Relaxed structures from a DFT study of these cases:
- In in place of one Al atom in the top plane of the Al/Rh-terminated RhAl(110) surface
- In in place of one Al atom 2.2 Å below the Al/Rh-terminated RhAl(110) surface
- In in place of one Al atom 4.3 Å below the Al/Rh-terminated RhAl(110) surface

They can include metastable forms, forms that only their symmetry keeps from distorting, and reference structures, such as a clean host or a free molecule. Many lattices were held, and may come from another functional. Learned potentials proposed many of the starting structures, and made any amorphous part.

A slab (35 Al, 1 In and 36 Rh atoms), relaxed in rev-vdW-DF2 with the first 24 atoms held:
72
Lattice="8.9631 0 0 -2.9877 8.4505 0 0 0 24.1" pbc="T T F"
Rh 4.482 0 5.5
Al 1.992 0.704 5.5
Rh -0.498 1.408 5.5
Al 5.975 2.113 5.5
Rh 3.486 2.817 5.5
Al 0.996 3.521 5.5
Rh -1.494 4.225 5.5
Al 4.979 4.929 5.5
Rh 2.49 5.634 5.5
Al 0 6.338 5.5
Rh -2.49 7.042 5.5
Al 3.984 7.746 5.5
Al 0 0 7.613
Rh 6.473 0.704 7.613
Al 3.984 1.408 7.613
Rh 1.494 2.113 7.613
Al -0.996 2.817 7.613
Rh 5.477 3.521 7.613
Al 2.988 4.225 7.613
Rh 0.498 4.929 7.613
Al -1.992 5.634 7.613
Rh 4.482 6.338 7.613
Al 1.992 7.042 7.613
Rh -0.498 7.746 7.613
Rh 4.48 0 9.719
Al 1.992 0.704 9.713
Rh -0.498 1.408 9.714
Al 5.975 2.112 9.713
Rh 3.486 2.816 9.719
Al 0.997 3.521 9.715
Rh -1.493 4.226 9.716
Al 4.978 4.928 9.715
Rh 2.489 5.634 9.721
Al 0.001 6.339 9.715
Rh 6.472 7.041 9.716
Al 3.981 7.746 9.715
Al 8.961 0 11.837
Rh 6.473 0.707 11.814
Rh 1.493 2.109 11.814
Al -0.996 2.816 11.838
Rh 5.481 3.519 11.816
Rh 0.5 4.93 11.817
Al 6.97 5.633 11.836
Rh 4.478 6.337 11.817
Rh -0.503 7.747 11.816
Al 3.983 1.408 11.851
Al 2.991 4.216 11.85
Al 1.987 7.051 11.85
Rh 8.464 1.408 13.884
Rh 3.484 2.819 13.9
Rh -1.49 4.227 13.888
Rh 2.488 5.633 13.895
Rh 6.467 7.039 13.888
Rh 1.493 8.447 13.9
Al 1.999 0.707 13.99
Al 5.965 2.108 13.99
Al 0.997 3.516 13.963
Al 4.98 4.925 13.963
Al -0.003 6.341 13.963
Al 3.98 7.75 13.963
Rh 6.523 0.701 15.968
Rh 1.441 2.115 15.968
Rh 5.516 3.556 15.968
Rh 0.503 4.932 15.954
Rh 4.473 6.334 15.954
Rh -0.541 7.71 15.967
Al -0.996 2.822 16.142
Al 2.984 4.228 16.129
Al 6.97 5.633 16.141
Al 1.992 7.038 16.13
Al 5.972 8.444 16.141
In 3.982 1.407 16.672

A slab (35 Al, 1 In and 36 Rh atoms), relaxed in rev-vdW-DF2 with the first 24 atoms held:
72
Lattice="8.9631 0 0 -2.9877 8.4505 0 0 0 24.1" pbc="T T F"
Rh 4.482 0 5.5
Al 1.992 0.704 5.5
Rh -0.498 1.408 5.5
Al 5.975 2.113 5.5
Rh 3.486 2.817 5.5
Al 0.996 3.521 5.5
Rh -1.494 4.225 5.5
Al 4.979 4.929 5.5
Rh 2.49 5.634 5.5
Al 0 6.338 5.5
Rh -2.49 7.042 5.5
Al 3.984 7.746 5.5
Al 0 0 7.613
Rh 6.473 0.704 7.613
Al 3.984 1.408 7.613
Rh 1.494 2.113 7.613
Al -0.996 2.817 7.613
Rh 5.477 3.521 7.613
Al 2.988 4.225 7.613
Rh 0.498 4.929 7.613
Al -1.992 5.634 7.613
Rh 4.482 6.338 7.613
Al 1.992 7.042 7.613
Rh -0.498 7.746 7.613
Rh 4.485 0.002 9.718
Al 1.989 0.71 9.709
Rh 8.464 1.408 9.72
Al 5.975 2.113 9.716
Rh 3.486 2.817 9.72
Al 0.998 3.515 9.709
Rh 7.466 4.224 9.718
Al 4.979 4.93 9.716
Rh 2.493 5.634 9.718
Al 0 6.338 9.712
Rh 6.47 7.041 9.718
Al 3.984 7.746 9.716
Al 8.956 0.006 11.848
Rh 6.476 0.706 11.821
Al 3.984 1.417 11.846
Rh 1.494 2.113 11.831
Al 7.968 2.808 11.846
Rh 5.475 3.519 11.821
Al 2.995 4.219 11.847
Rh 0.51 4.898 11.785
Al 6.959 5.63 11.844
Rh 4.482 6.338 11.818
Al 2.004 7.046 11.844
Rh -0.509 7.778 11.785
Rh 4.51 0.057 13.916
Rh 8.462 1.408 13.919
Rh 3.489 2.818 13.919
Rh 7.441 4.168 13.916
Rh 2.551 5.609 13.917
Rh 6.412 7.067 13.917
Al 1.984 0.721 14.009
Al 5.976 2.113 13.995
Al 1.004 3.504 14.009
Al 4.991 4.925 13.997
In 0 6.338 14
Al 3.973 7.751 13.997
Rh 6.472 0.703 15.999
Rh 1.494 2.113 16.011
Rh 5.48 3.523 15.999
Rh 4.482 6.338 16.003
Rh 0.521 4.866 16.078
Rh -0.521 7.81 16.078
Al 8.947 0.008 16.199
Al 3.989 1.426 16.196
Al 7.962 2.8 16.197
Al 3.004 4.218 16.199
Al 6.967 5.634 16.224
Al 1.997 7.042 16.223

A slab (35 Al, 1 In and 36 Rh atoms), relaxed in rev-vdW-DF2 with the first 24 atoms held:
72
Lattice="8.9631 0 0 -2.9877 8.4505 0 0 0 24.1" pbc="T T F"
Rh 4.482 0 5.5
Al 1.992 0.704 5.5
Rh -0.498 1.408 5.5
Al 5.975 2.113 5.5
Rh 3.486 2.817 5.5
Al 0.996 3.521 5.5
Rh -1.494 4.225 5.5
Al 4.979 4.929 5.5
Rh 2.49 5.634 5.5
Al 0 6.338 5.5
Rh -2.49 7.042 5.5
Al 3.984 7.746 5.5
Al 0 0 7.613
Rh 6.473 0.704 7.613
Al 3.984 1.408 7.613
Rh 1.494 2.113 7.613
Al -0.996 2.817 7.613
Rh 5.477 3.521 7.613
Al 2.988 4.225 7.613
Rh 0.498 4.929 7.613
Al -1.992 5.634 7.613
Rh 4.482 6.338 7.613
Al 1.992 7.042 7.613
Rh -0.498 7.746 7.613
Rh 4.481 0 9.733
Al 1.991 0.696 9.721
Rh 8.463 1.406 9.723
Al 5.982 2.108 9.722
Rh 3.497 2.782 9.683
Al 0.983 3.517 9.713
Rh -1.494 4.225 9.721
Al 4.992 4.933 9.713
Rh 2.478 5.668 9.684
Al -0.007 6.343 9.722
Rh -2.488 7.044 9.723
Al 3.985 7.754 9.721
Rh 6.475 0.704 11.845
Rh 1.46 2.057 11.844
Rh 5.54 3.5 11.845
Rh 0.434 4.949 11.845
Rh 4.515 6.393 11.844
Rh -0.5 7.745 11.845
Al 0 0 11.866
Al 3.991 1.39 11.873
Al -0.987 2.81 11.867
In 2.987 4.225 11.868
Al 6.962 5.64 11.867
Al 1.984 7.06 11.873
Rh 4.481 -0.001 13.943
Rh 8.462 1.406 13.941
Rh 7.468 4.225 13.945
Rh -2.488 7.043 13.941
Al 1.987 0.696 14.017
Al 5.983 2.109 14.017
Rh 3.501 2.77 14.004
Al 0.985 3.517 14.032
Al 4.989 4.932 14.032
Rh 2.473 5.679 14.004
Al -0.009 6.34 14.017
Al 3.986 7.753 14.017
Rh 6.475 0.704 16.014
Rh 1.487 2.107 16.02
Rh 5.483 3.519 16.022
Rh 0.491 4.929 16.022
Rh 4.487 6.342 16.02
Rh -0.501 7.745 16.014
Al 3.986 1.398 16.217
Al -0.996 2.816 16.198
Al 2.987 4.224 16.211
Al 6.97 5.632 16.198
Al 1.988 7.051 16.217
Al 5.974 8.449 16.197
